Relaxed surfaces of KNa2YI6 (R3)

Miller indices refer to the conventional cell with roughly a = 8.2 Å, c = 22.3 Å. A slab's termination, or an adsorbate's site, needn't be the most stable one. Unless it was free, the lattice is the bulk crystal's, which may come from another functional.

A (0001) slab (12 I, 2 K, 4 Na and 2 Y atoms), relaxed in r2SCAN+rVV10 with the first 8 atoms held:
20
Lattice="7.9671 0 0 -3.9835 6.8997 0 0 0 29.5324" pbc="T T F"
I -1.407 2.668 12.9
I 2.376 4.347 12.9
I -0.969 6.784 12.9
K 0 0 14.419
Na 0 4.6 15.113
I 5.29 0.111 16.707
I 1.434 2.263 16.707
I 5.226 4.526 16.707
I 1.293 2.444 9.321
I -2.513 4.558 9.321
I 1.22 6.797 9.321
Na 0 0 10.604
Y 0 4.6 10.929
Na 3.984 2.3 10.971
Na 0 0 18.569
Y 3.984 2.3 18.574
K 0 4.6 19.046
I 2.506 0.416 20.311
I 6.354 1.963 20.311
I 3.09 4.521 20.311

A (10-17) slab (24 I, 4 K, 8 Na and 4 Y atoms), relaxed in r2SCAN+rVV10 with the first 16 atoms held:
40
Lattice="7.9671 0 0 -3.9835 17.6907 0 0 0 28.1519" pbc="T T F"
I 5.29 0.878 11.792
Y 0 5.849 12.243
I 3.014 10.918 12.49
I 1.243 3.139 12.821
Na 3.984 8.004 13.059
I -1.607 13.136 13.5
I 5.418 5.199 13.76
K 0 0.031 13.919
Na 3.984 2.411 14.241
I 2.576 14.663 14.196
I 1.307 7.157 14.652
Y 3.984 12.128 15.103
I -0.969 17.197 15.35
I 5.226 9.418 15.682
Na 0 14.283 15.919
I 6.36 1.724 16.36
I 2.384 17.518 7.752
I 2.643 1.615 8.192
Y 0.126 17.109 9.531
I -0.873 4.468 9.65
Na 0.005 1.525 9.853
I 0.97 14.263 9.963
K 3.846 4.008 10.439
I 2.293 6.97 10.637
I -2.553 16.481 10.904
I -1.565 8.227 11.227
K -0.071 11.17 11.2
Na 3.794 13.867 11.471
I 1.449 11.468 16.574
I 2.518 3.331 16.883
Na 0.002 8.747 16.966
K 4.286 6.226 17.167
I -2.714 13.424 17.476
Na 3.931 16.211 17.687
Y 3.924 0.866 18.081
I -0.569 6.248 18.522
I 1.064 15.798 18.592
Na -0.118 3.191 18.787
I 1.384 0.375 19.579
I 5.196 2.336 20.258

A (01-15) slab (18 I, 3 K, 6 Na and 3 Y atoms), relaxed in r2SCAN+rVV10 with the first 12 atoms held:
30
Lattice="7.9671 0 0 3.9835 13.6387 0 0 0 26.9713" pbc="T T F"
I 9.401 10.999 11.49
I 2.576 3.476 11.772
Na 3.984 6.295 12.599
I 5.29 9.184 12.647
Y 3.984 11.917 12.86
I 6.998 1.129 13.269
I 9.21 7.09 13.983
Na 7.967 10.059 14.225
K 3.984 2.043 14.487
I 6.36 12.713 14.579
I 5.418 5.181 15.2
I 10.544 11.298 15.482
I 1.594 3.336 7.651
I 5.29 1.472 8.738
Y 3.902 4.08 9.255
I 3.26 6.99 9.381
Na 7.999 2.139 10.217
I 5.228 12.83 10.259
K 8.081 7.85 10.689
I 6.436 4.866 10.776
Na 4.027 0.092 11.227
I 1.258 3.355 16.14
K 3.974 8.276 16.06
Na 7.651 0.651 16.488
Y 7.949 6.045 16.853
I 7.129 8.935 17.01
I 4.924 1.151 17.558
Na 3.988 3.997 17.994
I 2.396 6.636 18.484
I 6.547 5.187 19.234

A (10-14) slab (18 I, 3 K, 6 Na and 3 Y atoms), relaxed in r2SCAN+rVV10 with the first 12 atoms held:
30
Lattice="7.9671 0 0 0 11.7647 0 0 0 28.1259" pbc="T T F"
I 5.29 1.385 11.744
I 2.376 7.465 12.081
I 6.56 8.777 13.127
I 1.243 3.328 13.293
Y 0 6.097 13.391
K 0 0.046 13.602
Na 3.984 2.277 14.493
I 5.418 5.098 14.704
Na 3.984 7.99 14.706
I 3.014 10.954 14.862
I 1.307 6.781 16.045
I 6.36 1.095 16.381
I 6.371 1.417 7.643
I 2.547 2.889 8.334
I 4.876 9.377 8.895
Y 4.113 0.493 9.235
K 3.854 5.83 9.546
Na 0.033 2.476 10.186
Na 7.7 8.724 10.276
I 7.141 5.556 10.407
I 1.431 11.337 10.395
I 2.515 2.48 17.343
I 5.067 8.699 17.637
Y 3.926 11.567 17.783
K 4.248 5.278 18.271
Na 7.876 7.862 18.653
I 1.344 10.609 18.988
Na 7.789 1.887 19.063
I 7.405 4.969 19.494
I 5.209 0.525 20.31
